Relaxed surfaces of BiAl2O5PbF (P42/m)

Miller indices refer to the conventional cell with roughly a = 12.1 Å, c = 3.6 Å. A slab's termination, or an adsorbate's site, needn't be the most stable one. Unless it was free, the lattice is the bulk crystal's, which may come from another functional.

A (110) slab (32 Al, 16 Bi, 16 F, 80 O and 16 Pb atoms), relaxed in r2SCAN:
160
Lattice="7.2142 0 0 3.6071 16.9803 0 0 0 30.9283" pbc="T T F"
Bi 1.826 7.667 7.179
Pb 7.206 15.133 7.42
Pb 3.6 15.228 7.373
Bi 5.45 7.129 7.527
O 5.445 9.131 7.674
F 3.598 0.234 8.065
F 7.212 0.298 8.081
O 8.984 9.368 8.147
O 7.502 6.826 8.34
O 3.406 6.949 8.349
O 5.382 14.998 8.663
O 9.031 14.994 8.665
Pb 5.381 3.894 8.974
Pb 1.82 3.954 8.97
O 3.607 2.583 9.177
O 7.207 2.65 9.197
O 5.208 11.317 9.293
Al 5.369 9.514 9.412
Al 3.603 0.913 9.802
Al 7.209 0.991 9.804
O 5.495 7.478 9.775
O 9.161 11.299 9.763
Al 9.051 9.476 9.942
Bi 7.184 12.179 9.867
Bi 3.606 12.591 9.882
O 1.785 0.629 10.044
O 5.42 0.628 10.034
Al 7.259 7.012 10.225
Al 3.611 7.208 10.229
O 7.073 9.732 10.177
O 3.739 9.263 10.268
O 3.655 5.363 10.411
O 1.775 7.578 10.401
Al 5.403 15.719 10.383
Al 9.012 15.722 10.385
O 7.175 5.25 10.49
O 7.206 15.869 10.549
O 3.602 15.772 10.613
F 5.482 13.937 11.033
F 8.925 13.925 11.035
F 1.879 3.128 11.296
F 5.338 3.134 11.284
O 7.208 1.218 11.744
O 3.603 1.145 11.779
O 3.761 11.818 11.794
O 9.043 9.532 11.943
O 7.079 11.74 11.869
Al 1.803 1.366 12.017
Al 5.402 1.376 12.017
O 7.109 7.778 12.028
O 3.693 7.383 12.146
Al 7.145 9.882 12.099
Al 3.623 10.038 12.098
O 5.396 16.409 12.333
O 9.017 16.41 12.307
Bi 7.222 4.464 12.4
Bi 3.61 4.804 12.383
Al 1.772 7.627 12.469
O 5.336 9.487 12.464
Al 3.594 16.119 12.526
Al 7.212 16.173 12.521
O 1.664 5.799 12.725
Al 5.426 7.584 12.776
O 5.567 5.755 12.892
O 3.585 14.47 13.247
Pb 5.411 13.07 13.282
Pb 8.974 13.081 13.261
O 7.21 14.517 13.254
O 1.799 2.051 13.698
O 5.409 2.122 13.674
O 7.311 10.158 13.939
O 3.444 10.253 13.945
O 1.785 7.867 14.313
F 7.252 16.896 14.275
F 10.762 16.881 14.254
O 5.408 7.821 14.558
Bi 5.379 9.85 14.958
Pb 3.618 2.15 15.053
Pb 7.205 2.103 15.129
Bi 8.994 9.728 15.189
Bi 5.387 15.747 15.707
Pb 3.618 6.345 15.843
Pb 7.205 6.391 15.767
Bi 8.986 15.624 15.938
O 5.408 0.673 16.338
O 1.785 0.627 16.583
F 3.644 8.579 16.622
F 7.155 8.594 16.642
O 7.051 15.222 16.951
O 3.704 15.316 16.957
O 1.799 6.444 17.198
O 5.409 6.372 17.222
O 3.603 10.958 17.642
O 7.192 11.005 17.649
Pb 5.367 12.394 17.635
Pb 9.018 12.405 17.614
O 5.567 2.74 18.004
Al 5.426 0.91 18.121
O 1.664 2.696 18.171
Al 1.772 0.867 18.427
Al 3.605 9.302 18.375
Al 7.201 9.356 18.37
O 8.943 15.988 18.432
Bi 3.61 3.691 18.513
Bi 7.222 4.031 18.496
O 5.41 9.065 18.589
O 9.003 9.066 18.563
O 3.693 1.111 18.75
Al 7.23 15.437 18.798
Al 3.538 15.593 18.797
O 7.109 0.717 18.868
Al 1.803 7.129 18.879
Al 5.402 7.118 18.879
O 3.472 13.735 19.027
O 5.436 15.943 18.953
O 3.603 7.349 19.118
O 7.368 13.657 19.102
O 7.208 7.276 19.152
F 1.879 5.366 19.6
F 5.338 5.361 19.613
F 5.318 11.55 19.861
F 9.089 11.538 19.863
O 3.599 9.605 20.347
O 7.209 9.703 20.283
O 7.175 3.245 20.406
O 1.775 0.916 20.495
O 3.655 3.132 20.485
Al 5.405 9.753 20.511
Al 9.01 9.756 20.513
O 7.346 16.212 20.628
Al 3.611 1.287 20.667
Al 7.259 1.483 20.671
O 3.466 15.743 20.719
O 1.785 7.866 20.852
O 5.42 7.866 20.862
Bi 7.214 12.884 21.014
Bi 3.577 13.295 21.029
Al 5.444 15.999 20.954
O 5.495 1.017 21.121
Al 7.209 7.504 21.092
Al 3.603 7.582 21.094
O 5.554 14.176 21.133
Al 8.977 15.96 21.484
O 8.815 14.158 21.603
O 7.207 5.844 21.699
O 3.607 5.911 21.719
Pb 1.82 4.54 21.926
Pb 5.381 4.601 21.922
O 5.424 10.481 22.231
O 8.989 10.477 22.233
O 3.406 1.546 22.547
O 7.502 1.668 22.556
O 5.376 16.107 22.749
F 7.212 8.197 22.816
F 3.598 8.261 22.831
O 9.052 16.344 23.222
Bi 5.45 1.366 23.369
Pb 7.207 10.247 23.524
Pb 3.599 10.341 23.476
Bi 1.826 0.827 23.717

A (201) slab (32 Al, 16 Bi, 16 F, 80 O and 16 Pb atoms), relaxed in r2SCAN with the first 68 atoms held:
160
Lattice="12.0069 0 0 0 14.0075 0 0 0 28.1074" pbc="T T F"
O 2.718 7.165 11.551
O 6.434 10.583 11.602
Al 5.712 13.93 11.695
Al 0.365 3.27 11.788
O 11.923 6.709 11.826
Pb 1.725 13.745 11.806
Bi 3.712 3.07 11.908
Pb 7.367 3.166 11.85
F 3.721 9.861 12.035
O 8.889 6.219 12.12
Al 1.603 5.886 12.32
O 7.246 12.946 12.286
O 1.857 2.315 12.361
O 0.753 9.175 12.448
O 11.254 1.972 12.567
Al 10.403 5.261 12.695
O 10.15 8.832 12.654
O 4.761 12.208 12.729
O 3.118 4.928 12.895
F 8.286 1.285 12.98
Bi 8.295 8.077 13.108
O 0.084 4.438 13.19
Al 11.642 7.877 13.228
Pb 4.64 7.981 13.165
Pb 10.282 11.409 13.21
Al 6.295 11.224 13.321
O 5.573 0.563 13.414
O 9.289 3.982 13.464
Bi 1.837 10.613 13.688
F 8.088 10.621 13.683
O 6.346 3.227 13.917
O 2.737 13.799 13.877
Al 7.582 13.756 13.903
O 1.325 6.574 14.01
O 10.682 6.43 14.097
O 5.661 9.777 14.19
O 9.27 13.212 14.23
Al 4.425 13.256 14.204
F 3.919 2.384 14.424
Bi 10.17 2.391 14.42
O 2.718 9.023 14.643
O 6.434 12.441 14.694
Al 5.712 1.78 14.787
Pb 1.725 1.596 14.898
Pb 7.367 5.023 14.942
Al 0.365 5.128 14.879
O 11.923 8.566 14.917
Bi 3.712 4.928 15
F 3.721 11.719 15.127
O 8.889 8.076 15.212
O 7.246 0.796 15.378
Al 1.603 7.744 15.412
O 1.857 4.173 15.453
O 0.753 11.032 15.54
O 11.254 3.83 15.659
O 10.15 10.689 15.746
O 4.761 0.058 15.821
Al 10.403 7.119 15.787
O 3.118 6.786 15.987
F 8.286 3.143 16.072
Bi 8.295 9.934 16.2
O 0.084 6.296 16.282
Al 11.642 9.734 16.32
Pb 4.64 9.839 16.257
Pb 10.282 13.266 16.302
Al 6.295 13.082 16.413
O 5.573 2.421 16.506
O 9.289 5.839 16.556
F 2.735 0.032 6.929
Bi 1.488 6.913 7.668
O 4.363 11.362 7.735
O 5.959 13.755 7.887
O 1.523 2.68 8.036
Bi 3.454 1.702 8.229
O 2.927 8.591 8.19
F 5.782 8.737 8.237
Al 4.287 9.67 8.253
Pb 2.232 12.273 8.426
O 2.829 5.599 8.544
Al 5.737 12.207 8.608
Pb 7.24 1.234 8.729
O 0.26 5.236 8.693
O 9.055 4.357 8.971
Al 0.623 1.457 9.059
Al 1.721 4.237 9.215
O 6.991 11.034 9.199
O 11.402 0.258 9.342
O 2.127 0.529 9.399
O 0.638 7.638 9.458
O 10.105 7.073 9.63
O 3.259 3.276 9.808
Al 10.237 3.452 9.868
Bi 8.357 6.08 9.909
O 4.565 10.085 9.911
F 8.271 13.361 9.864
O 11.93 2.74 10.047
Al 11.608 6.181 10.11
Pb 4.411 6.165 10.243
F 7.972 8.754 10.177
Al 6.274 9.473 10.165
Pb 10.226 9.486 10.259
O 5.424 12.706 10.332
O 9.267 2.086 10.408
Bi 1.957 8.924 10.569
O 2.707 11.96 10.69
O 6.346 1.381 10.81
Al 7.569 11.873 10.773
O 1.407 4.666 10.977
O 10.715 4.675 11.021
O 5.663 7.91 11.006
Bi 10.234 0.415 11.106
Al 4.382 11.414 11.138
O 9.21 11.253 11.189
F 3.923 0.579 11.421
F 8.084 12.425 16.686
O 2.797 1.751 16.918
Al 7.625 1.59 16.97
Bi 1.773 12.59 17.001
O 6.344 5.094 17.101
O 1.292 8.329 17.087
O 10.6 8.339 17.131
Al 4.438 1.132 17.335
O 5.661 11.623 17.297
O 9.3 1.044 17.418
Bi 10.05 4.08 17.539
O 2.74 10.918 17.699
O 6.583 0.298 17.776
Pb 1.781 3.518 17.848
Al 5.733 3.531 17.942
F 4.035 4.25 17.931
Pb 7.596 6.839 17.865
Al 0.399 6.823 17.997
O 0.077 10.264 18.06
O 7.442 2.919 18.197
Bi 3.65 6.924 18.198
Al 1.77 9.553 18.239
F 3.736 13.651 18.243
O 8.748 9.728 18.299
O 1.902 5.931 18.477
O 11.369 5.367 18.649
O 9.88 12.476 18.709
O 0.605 12.747 18.765
O 5.015 1.97 18.908
Al 10.286 8.767 18.892
Al 11.384 11.548 19.048
O 2.952 8.647 19.136
O 11.747 7.768 19.414
Pb 4.767 11.771 19.379
Al 6.27 0.797 19.499
O 9.178 7.405 19.564
Pb 9.775 0.731 19.682
Al 7.72 3.334 19.854
F 6.225 4.267 19.871
O 9.08 4.413 19.918
Bi 8.553 11.302 19.878
O 10.484 10.325 20.072
O 6.048 13.257 20.221
O 7.644 1.643 20.373
Bi 10.519 6.092 20.439
F 9.272 12.972 21.178

A (211) slab (32 Al, 16 Bi, 16 F, 80 O and 16 Pb atoms), relaxed in r2SCAN with the first 68 atoms held:
160
Lattice="12.537 0 0 -2.0757 13.8529 0 0 0 27.0304" pbc="T T F"
O 9.343 6.305 11.337
O 1.705 13.11 11.291
Al 10.292 2.97 11.412
Al 2.916 9.907 11.381
F 6.379 0.377 11.548
Bi 5.349 7.09 11.673
O 7.126 8.119 11.697
Al 7.888 4.623 11.8
O -0.511 7.168 11.77
Al 0.605 11.616 11.77
Pb 10.038 13.524 11.768
F 1.678 0.783 11.857
O 9.221 1.497 11.888
O 4.002 1.984 11.972
O 2.308 8.354 12.065
O 9.626 8.841 12.148
Al 10.959 5.715 12.236
F 4.632 9.555 12.179
O 11.721 2.218 12.339
O 6.821 3.169 12.267
Pb 6.733 10.666 12.268
Al 3.629 12.575 12.266
Bi 0.961 3.248 12.363
F -0.069 9.961 12.489
Al 8.555 7.368 12.625
Al 3.394 0.43 12.655
O 9.504 4.033 12.7
O 2.529 11.08 12.745
O 5.245 12.267 13.003
Pb 4.461 3.869 13.218
O -0.128 4.964 13.171
O 7.636 5.768 13.227
Bi 7.664 1.688 13.412
O 0.408 12.406 13.42
Bi 10.145 10.373 13.619
O 2.788 13.508 13.61
O 10.173 6.293 13.804
Pb 0.812 8.192 13.812
O 5.4 7.097 13.859
O 10.488 13.646 14.027
O 2.743 0.981 14.285
O 8.305 8.028 14.331
Al 9.254 4.693 14.406
Al 1.878 11.63 14.375
F 5.341 2.1 14.542
Bi 4.311 8.813 14.668
O 6.088 9.842 14.691
Pb 11.076 1.395 14.763
Al 6.85 6.346 14.794
O 10.988 8.891 14.764
Al -0.433 13.339 14.764
F 0.64 2.506 14.851
O 8.184 3.22 14.882
O 2.964 3.707 14.966
O 1.27 10.077 15.059
O 8.588 10.564 15.142
Al 9.921 7.438 15.23
F 3.595 11.278 15.173
Al 4.667 0.445 15.26
O 10.683 3.941 15.334
O 5.783 4.892 15.261
Pb 5.696 12.389 15.262
Bi -0.077 4.971 15.357
F -1.107 11.684 15.483
Al 2.357 2.153 15.649
Al 7.518 9.091 15.619
O 8.466 5.756 15.694
O 1.492 12.803 15.739
Pb 6.552 0.361 7.428
Bi 0.081 7.459 7.743
O 2.247 8.416 7.728
O 7.52 3.837 7.861
F 5.216 8.056 7.908
O -0.161 2.687 8.01
O 0.076 9.903 8.178
O 2.964 11.332 8.335
O 10.268 4.514 8.43
F 5.417 12.29 8.379
O 8.389 13.745 8.464
Bi 6.405 5.392 8.593
Al 3.666 7.928 8.649
Al 11.492 1.257 8.712
O 0.527 5.609 8.669
Al 1.801 9.963 8.679
Pb -1.18 11.735 8.747
F 0.796 12.865 8.737
O 8 1.502 8.818
Bi 1.734 2.051 8.836
Al 8.904 3.22 8.804
O 8.069 6.609 8.851
O 5.177 0.266 9.052
Al -0.564 4.262 9.121
O 10.735 7.239 9.111
Al 4.571 10.926 9.297
O 0.439 0.553 9.387
Pb 7.844 8.893 9.532
Al 9.583 5.818 9.56
O 3.651 6.484 9.574
Al 2.366 12.559 9.641
O 10.358 2.174 9.715
O 3.618 9.346 9.736
F 0.874 8.043 9.755
O 6.16 10.312 9.915
Bi 9.016 0.117 10.011
O 0.988 3.418 10.175
Pb 5.489 2.19 10.348
O 8.679 4.047 10.324
O 1.484 10.68 10.399
Bi -1.284 8.685 10.641
O 3.851 11.79 10.664
O 11.282 4.518 10.825
O 6.421 5.363 10.819
Pb 1.849 6.281 10.887
O -1.014 11.88 10.993
O 6.286 0.181 16.037
Pb 3.423 5.78 16.144
O 11.388 6.697 16.212
O 6.527 7.543 16.205
O 1.422 0.271 16.367
Bi 6.556 3.376 16.39
O 3.788 1.381 16.631
O 9.131 8.014 16.706
Pb -0.217 9.871 16.683
O 4.284 8.643 16.856
Bi 8.793 11.944 17.02
O 11.649 1.749 17.116
O 1.654 2.715 17.295
F 4.398 4.018 17.276
O 7.452 9.886 17.316
Al 0.83 13.355 17.389
Pb 9.966 3.168 17.499
O 1.621 5.577 17.457
Al 8.226 6.243 17.47
O 4.833 11.508 17.643
Al 0.701 1.134 17.733
O 7.074 4.822 17.919
Al 5.836 7.799 17.91
O 0.095 11.794 17.979
O 9.74 5.452 18.179
Al 8.906 8.841 18.227
Bi 3.538 10.01 18.194
O 9.809 10.559 18.212
Pb 6.452 0.326 18.284
Al 6.317 10.804 18.319
F 2.401 13.049 18.294
Al 3.471 2.098 18.352
Al 1.606 4.133 18.382
O 4.745 6.452 18.361
Bi 11.404 6.669 18.438
O 7.541 7.547 18.601
O 7.345 12.169 18.567
O 2.309 0.729 18.695
F 10.316 13.624 18.652
O 5.196 2.158 18.853
O 5.433 9.374 19.021
F 0.056 4.005 19.122
O 10.289 8.223 19.169
O 3.025 3.645 19.302
Bi 5.191 4.602 19.287
Pb -1.28 11.7 19.602

A (101) slab (32 Al, 16 Bi, 16 F, 80 O and 16 Pb atoms), relaxed in r2SCAN with the first 60 atoms held:
160
Lattice="12.0069 0 0 0 12.537 0 0 0 28.2301" pbc="T T F"
O 5.661 4.697 11.6
O 11.254 11.108 11.557
F 8.286 10.341 11.788
O 2.718 3.854 11.853
O 11.923 3.344 12.007
O 5.573 9.534 12.03
O 8.889 2.797 12.171
Al 1.603 2.425 12.283
Al 7.582 8.624 12.304
O 2.737 8.672 12.289
Al 10.403 1.727 12.493
O 9.27 8.016 12.486
Al 4.425 8.065 12.472
O 3.118 1.355 12.604
O 6.434 7.154 12.745
O 0.084 0.807 12.769
O 9.289 0.297 12.922
F 3.721 6.348 12.987
O 0.753 5.58 13.218
O 6.346 11.991 13.175
O 10.15 5.197 13.333
F 3.919 11.049 13.458
Bi 10.17 11.057 13.456
Pb 4.64 4.247 13.619
Bi 8.295 4.354 13.587
Al 11.642 4.13 13.654
Pb 1.725 10.169 13.723
Al 5.712 10.375 13.661
O 7.246 9.275 13.991
O 10.682 2.514 14.139
O 1.325 2.675 14.091
O 4.761 8.451 14.239
Pb 10.282 7.558 14.507
Bi 3.712 0.835 14.644
Pb 7.367 0.942 14.611
Al 0.365 1.059 14.576
Al 6.295 7.351 14.569
Bi 1.837 6.669 14.774
F 8.088 6.677 14.772
O 1.857 12.529 14.897
O 11.254 12.146 15.012
O 5.661 5.735 15.055
F 8.286 11.378 15.243
O 2.718 4.892 15.308
O 11.923 4.382 15.461
O 5.573 10.572 15.485
O 8.889 3.834 15.626
Al 1.603 3.463 15.737
O 2.737 9.71 15.744
Al 7.582 9.662 15.758
Al 10.403 2.764 15.947
Al 4.425 9.102 15.926
O 9.27 9.054 15.941
O 3.118 2.393 16.059
O 0.084 1.845 16.223
O 6.434 8.192 16.2
O 9.289 1.335 16.377
F 3.721 7.386 16.442
O 6.346 0.492 16.63
O 0.753 6.618 16.673
F 7.373 5.521 6.933
O 1.343 11.121 6.923
O 10.474 12.32 7.424
Bi 3.218 10.722 7.606
Pb 9.688 5.476 7.703
O 4.599 6.359 7.704
Al 11.867 11.328 7.816
Pb 7.988 11.886 7.84
Bi 1.53 4.037 7.959
Al 5.978 5.381 8.025
F 8.332 9.328 8.16
O 2.686 2.402 8.295
O 5.972 3.73 8.534
O 2.951 8.712 8.548
O 0.122 2.451 8.598
O 5.835 8.746 8.646
O 11.524 9.824 8.609
O 8.816 1.577 8.687
Al 4.439 7.66 8.841
Al 7.522 7.891 8.946
O 2.845 12.38 8.939
Al 10.36 0.656 9.034
Al 1.53 1.196 8.966
O 9.183 7.08 8.952
O 6.722 6.287 9.346
O 0.178 12.448 9.265
F 3.165 4.858 9.352
O 9.949 4.142 9.651
O 6.535 11.287 9.742
O 9.319 11.77 9.687
O 0.586 4.655 9.811
Bi 8.121 3.066 10.016
Pb 4.597 3.134 10.111
Bi 10.064 9.841 10.064
F 4.151 10.266 10.079
Al 11.467 3.213 10.184
Al 5.911 9.706 10.212
Pb 1.621 9.145 10.391
O 10.717 1.547 10.636
O 7.334 8.486 10.576
O 1.54 1.42 10.733
O 4.645 7.323 10.697
Bi 3.622 12.406 11.042
Al 6.219 6.298 11.092
Pb 10.195 6.466 11.147
Al 0.389 12.487 11.172
Pb 7.404 0.057 11.276
Bi 1.89 5.629 11.297
F 8.088 5.64 11.381
O 1.848 11.36 11.422
O 10.159 6.366 16.808
F 3.919 12.086 16.849
Bi 10.117 12.097 16.934
Pb 4.603 5.132 16.954
Al 11.618 5.239 17.059
Pb 1.812 11.26 17.083
Al 5.788 11.428 17.138
Bi 8.385 5.32 17.188
O 10.466 3.769 17.497
O 7.362 10.403 17.533
O 1.29 3.642 17.594
O 4.673 9.24 17.654
Pb 10.386 8.581 17.839
Al 0.54 1.976 18.046
Al 6.096 8.021 18.018
Pb 7.41 2.055 18.119
Bi 3.886 2.124 18.214
F 7.856 7.461 18.151
Bi 1.943 7.885 18.166
O 11.421 0.534 18.419
O 2.688 5.956 18.543
O 5.472 6.439 18.488
O 2.058 1.047 18.579
F 8.842 0.331 18.878
O 5.285 11.439 18.884
O 11.829 5.278 18.965
Al 1.647 4.533 19.196
Al 10.477 3.993 19.264
O 9.162 5.346 19.291
Al 4.485 9.835 19.284
O 2.823 10.647 19.278
Al 7.568 10.066 19.39
O 3.191 3.613 19.543
O 11.885 2.738 19.632
O 0.482 7.902 19.621
O 6.172 8.981 19.584
O 6.035 1.459 19.696
O 9.056 9.014 19.682
O 9.321 2.787 19.935
F 3.675 8.398 20.071
Al 6.029 12.345 20.205
Bi 10.477 1.152 20.271
Pb 4.019 5.84 20.39
Al 0.14 6.399 20.414
O 7.408 11.367 20.526
Pb 2.319 12.25 20.528
Bi 8.789 7.004 20.624
O 1.533 5.406 20.806
O 10.664 6.605 21.307
F 4.634 12.205 21.297

A (121) slab (32 Al, 16 Bi, 16 F, 80 O and 16 Pb atoms), relaxed in r2SCAN with the first 72 atoms held:
160
Lattice="12.537 0 0 2.0757 13.8529 0 0 0 27.4615" pbc="T T F"
Pb 9.65 1.755 11.257
Al 0.54 3.36 11.318
O 13.353 6.929 11.341
Al 7.87 10.346 11.276
O 2.156 2.286 11.376
Bi 4.873 8.123 11.421
O 6.254 11.138 11.38
Al 2.245 5.75 11.525
Al 9.621 12.644 11.519
F 7.905 13.511 11.615
O 11.091 11.429 11.709
Pb 1.461 9.438 11.847
O 3.863 4.19 11.861
O 5.716 6.389 12.127
F 12.606 13.575 12.122
Bi 6.15 2.183 12.224
Bi 11.576 6.432 12.243
O 12.01 2.226 12.34
F 7.196 8.893 12.345
O 1.326 4.425 12.606
Pb 5.804 13.029 12.621
O 8.711 11.039 12.758
Al 2.944 2.865 12.942
F 11.897 8.957 12.852
Al 10.18 9.824 12.948
Bi 0.317 0.492 13.046
O 4.373 1.686 13.126
Al 4.649 5.255 13.149
O 3.033 6.329 13.091
O 13.548 11.33 13.087
Pb 8.076 6.86 13.21
Al 11.932 12.122 13.192
O 10.008 13.234 13.218
O 6.099 4.069 13.329
O 9.191 1.886 13.513
O 4.353 8.625 13.485
O 9.573 8.452 13.948
O 1.874 1.713 13.976
O 12.665 6.269 14.133
O 10.832 10.957 14.243
Pb 10.688 3.478 14.251
Al 1.578 5.083 14.312
O 1.854 8.652 14.336
Al 8.908 12.069 14.27
O 3.194 4.009 14.37
Bi 5.91 9.846 14.415
O 7.292 12.861 14.375
Al 8.584 0.514 14.513
Al 3.283 7.473 14.519
F 6.867 1.381 14.609
O 12.129 13.152 14.703
Pb 2.499 11.161 14.841
O 4.901 5.913 14.856
F 11.568 1.445 15.116
O 6.754 8.112 15.121
Bi 7.188 3.906 15.218
Bi 12.614 8.155 15.238
O 13.048 3.949 15.335
F 8.234 10.616 15.34
Pb 4.766 0.899 15.615
O 2.364 6.148 15.6
F 12.935 10.68 15.846
O 9.749 12.762 15.752
Al 3.982 4.588 15.937
Al 11.218 11.547 15.942
Bi 1.354 2.215 16.04
O 5.411 3.409 16.12
Al 5.687 6.978 16.143
O 4.071 8.052 16.085
O 2.049 13.053 16.081
Pb 9.114 8.583 16.204
Al 12.97 13.845 16.186
O 2.315 4.95 7.505
O 9.105 12.362 7.642
F 6.012 12.966 7.627
O 10.834 2.812 8.002
O 7.127 10.216 7.982
Bi 3.741 6.284 8.277
F 8.462 7.51 8.267
Pb 10.551 13.754 8.267
O 12.321 5.294 8.376
O 0.724 0.402 8.511
Al 8.762 10.919 8.495
Al 11.936 1.658 8.643
Al 1.205 4.285 8.633
Al 7.072 8.568 8.591
Bi 4.725 0.947 8.78
O 9.982 9.628 8.828
O 3.035 2.264 8.899
O 5.892 7.346 8.994
Pb 13.033 7.685 9.018
Bi 10.545 4.594 9.073
F 11.651 11.796 9.139
O 4.674 4.716 9.176
Pb 5.38 11.503 9.212
O 10.904 0.53 9.535
O 0.5 2.746 9.501
F 10.843 7.202 9.612
Bi 14.237 12.785 9.696
Al 1.936 1.145 9.92
Al 9.323 8.168 9.996
O 5.446 13.789 10.037
Pb 6.844 5.523 10.076
O 7.712 9.021 10.111
O 12.578 9.541 10.126
Al 3.682 3.549 10.158
O 2.019 4.584 10.164
Al 10.995 10.395 10.174
O 8.846 11.495 10.234
O 5.135 2.41 10.375
O 3.255 6.924 10.407
O 8.13 0.172 10.505
O 11.62 4.512 11.014
O 8.713 6.704 10.982
O 2.974 13.818 11.018
O 9.984 9.196 11.292
O 8.78 1.142 16.17
O 7.144 5.826 16.447
O 5.328 10.373 16.443
O 10.051 3.634 16.479
O 10.634 10.166 16.957
O 2.972 3.414 17.054
O 13.629 7.928 17.086
O 11.994 12.696 17.228
O 6.186 0.797 17.336
O 4.208 5.754 17.298
Al 2.545 6.789 17.303
Al 9.844 13.796 17.287
O 11.052 1.317 17.35
Pb 11.919 4.815 17.385
O 2.857 10.402 17.425
Al 9.441 2.17 17.466
Al 4.291 9.193 17.542
F 7.921 3.136 17.85
Bi 6.603 11.406 17.766
O 7.86 9.808 17.927
O 5.727 7.592 17.961
Pb 2.923 12.688 18.249
O 1.553 5.622 18.286
F 9.189 12.395 18.323
Pb 5.731 2.652 18.443
Bi 8.219 5.743 18.389
O 12.872 2.992 18.467
O 8.782 0.71 18.634
O 3.192 8.074 18.562
Bi 1.502 9.391 18.682
Al 5.022 6.053 18.829
Al 6.828 8.68 18.819
Al 11.692 1.77 18.87
O 5.503 9.936 18.951
Al 12.078 13.272 18.967
O 6.443 5.044 19.085
F 10.302 2.828 19.195
Bi 2.486 4.054 19.184
Pb 10.289 10.437 19.194
O 11.637 0.122 19.48
O 7.93 7.526 19.46
F 2.291 11.225 19.834
O 11.735 11.829 19.819
O 3.912 5.388 19.956

A (111) slab (32 Al, 16 Bi, 16 F, 80 O and 16 Pb atoms), relaxed in r2SCAN with the first 58 atoms held:
160
Lattice="12.537 0 0 1.0378 12.494 0 0 0 27.6302" pbc="T T F"
O 4.521 6.971 11.493
Al 2.162 3.226 11.638
Bi 6.906 11.689 11.637
Al 10.81 8.058 11.813
O 9.193 9.653 11.766
O 1.046 11.674 11.76
O 4.086 2.153 11.931
O 12.24 6.869 11.917
Bi 11.702 1.033 12.03
Bi 8.183 5.729 12.281
O 3.262 4.61 12.38
O 8.683 12.388 12.393
O 11.73 9.604 12.545
Al 10.112 11.198 12.498
O 7.34 7.582 12.55
Al 5.186 3.536 12.672
Bi 1.48 7.568 12.674
O 3.865 12.286 12.817
O 6.802 2.792 12.964
Pb 11.595 4.554 13.009
O 10.144 0.071 13.225
O 6.957 10.122 13.161
Al 8.407 8.928 13.271
O 1.965 2.589 13.353
F 5.86 5.203 13.363
Al 3.435 1.363 13.459
O 10.023 7.871 13.472
Pb 4.979 7.384 13.715
F 5.151 0.545 13.76
F 1.159 5.263 13.87
Pb 2.368 10.917 13.915
Al 2.875 4.444 14.171
O 9.862 10.43 14.158
F 0.45 0.605 14.268
O 4.345 3.219 14.278
O 8.703 5.737 14.405
Al 11.478 9.374 14.359
O 12.928 8.179 14.469
Pb 7.252 1.253 14.621
O 12.045 3.015 14.667
O 3.483 6.016 14.813
Al 1.124 2.271 14.958
Bi 5.868 10.734 14.956
Al 9.773 7.103 15.133
O 8.155 8.698 15.086
O 12.545 10.719 15.08
O 11.202 5.914 15.237
Bi 10.664 0.078 15.349
O 3.048 1.198 15.251
Bi 7.145 4.774 15.601
O 2.224 3.654 15.7
O 7.645 11.433 15.713
Al 9.074 10.243 15.818
O 6.302 6.627 15.87
O 10.692 8.648 15.865
Al 4.148 2.581 15.992
Bi 12.979 6.613 15.994
O 2.827 11.331 16.137
F 4.187 6.064 6.195
F 3.141 2.851 7.206
Pb 3.199 0.456 7.446
Pb 7.185 3.11 7.432
O 12.25 12.449 7.563
Al 4.886 6.219 7.704
O 10.783 7.767 7.838
O 2.532 10.486 7.814
O 6.369 5.242 7.853
Al 1.167 11.527 8.046
Bi 8.455 11.871 8.02
Bi 12.043 2.004 8.136
O 1.079 0.602 8.217
O 0.983 3.958 8.33
O 4.971 7.819 8.379
O 0.898 7.905 8.436
Al 2.727 3.971 8.473
O 10.108 10.673 8.453
O 5.431 2.976 8.75
Al 11.931 8.779 8.665
O 8.693 0.759 8.805
Bi 9.255 6.763 8.808
O 3.79 5.378 8.871
Bi 2.643 8.749 9.114
O 12.679 10.528 9.143
Al 11.197 12.127 9.126
O 8.324 8.524 9.266
O 3.879 0.656 9.47
O 7.888 3.697 9.519
Al 6.294 4.504 9.518
Pb 12.557 5.48 9.729
O 11.201 1.093 9.867
O 7.985 11.046 9.862
O 3.02 3.295 10.049
Al 9.401 9.789 9.974
Al 4.536 2.215 10.131
F 6.901 6.154 10.157
O 11.095 8.903 10.222
Pb 6 8.378 10.272
F 6.184 1.364 10.536
F 2.141 6.184 10.573
Pb 3.337 11.909 10.735
Al 3.84 5.454 10.842
O 10.965 11.459 10.845
F 1.422 1.523 11.027
O 5.33 4.28 10.98
O 9.745 6.706 10.997
O 1.431 9.137 11.115
Al 12.515 10.303 11.065
Pb 8.268 2.133 11.188
O 0.543 3.992 11.377
O 5.767 1.816 16.254
Pb 10.579 3.675 16.442
O 5.917 9.165 16.515
F 4.888 4.285 16.603
Al 7.37 7.999 16.565
O 10.14 11.595 16.633
O 0.98 1.528 16.65
Al 2.47 0.354 16.788
O 8.92 6.842 16.786
Pb 4.011 6.393 16.895
F 12.663 4.444 17.094
F 5.207 12.117 17.057
O 8.79 9.399 17.408
Pb 1.348 9.924 17.358
Al 1.774 3.593 17.499
F 12.984 12.148 17.473
O 3.29 2.512 17.581
Al 10.483 8.512 17.656
O 7.646 4.715 17.763
O 11.9 7.256 17.768
Pb 6.29 0.327 17.901
Al 12.553 1.304 18.112
O 10.959 2.11 18.111
O 2.431 5.152 18.16
O 11.561 9.778 18.365
Al 8.688 6.175 18.504
O 7.206 7.773 18.487
Bi 4.705 9.553 18.516
O 2.52 0.43 18.759
O 10.154 5.049 18.825
Bi 10.63 11.538 18.822
O 0.879 2.832 18.88
Al 7.954 9.523 18.966
Al 3.583 1.837 19.157
O 9.777 7.628 19.178
O 6.45 10.396 19.194
O 5.327 1.85 19.3
O 2.376 10.483 19.251
O 5.231 5.206 19.413
Bi 6.804 3.803 19.494
Bi 11.43 6.431 19.61
Al 6.181 6.774 19.585
O 12.478 0.566 19.777
O 4.816 7.816 19.816
O 9.102 10.535 19.792
Al 2.462 12.083 19.926
O 7.634 5.852 20.067
Pb 11.662 2.698 20.198
Pb 3.111 5.352 20.184
F 3.169 2.956 20.424
F 3.161 12.238 21.436
